Relaxed surfaces of ScWC2 (R-3m)

Miller indices refer to the conventional cell with roughly a = 3.1 Å, c = 15.8 Å. A slab's termination, or an adsorbate's site, needn't be the most stable one. Unless it was free, the lattice is the bulk crystal's, which may come from another functional.

A (10-14) slab (14 C, 7 Sc and 7 W atoms), relaxed in r2SCAN:
28
Lattice="3.1215 0 0 0 6.3765 0 0 0 28.3906" pbc="T T F"
C 0 3.519 7.432
C 0 0.081 7.492
Sc 1.561 1.759 7.464
W 1.561 4.953 7.707
C 1.561 1.648 9.737
C 1.561 4.972 9.663
W 0 0.203 9.783
Sc 0 3.26 9.773
C 0 0.131 11.909
W 1.561 1.65 11.961
C 0 3.168 12.028
Sc 1.561 4.842 11.959
C 1.561 1.68 14.14
Sc 0 0 14.195
W 0 3.188 14.195
C 1.561 4.697 14.251
Sc 1.561 1.535 16.431
C 0 3.208 16.363
W 1.561 4.726 16.43
C 0 6.246 16.482
Sc 0 3.117 18.618
W 0 6.173 18.607
C 1.561 1.404 18.728
C 1.561 4.729 18.654
W 1.561 1.423 20.684
Sc 1.561 4.617 20.926
C 0 6.296 20.898
C 0 2.858 20.959
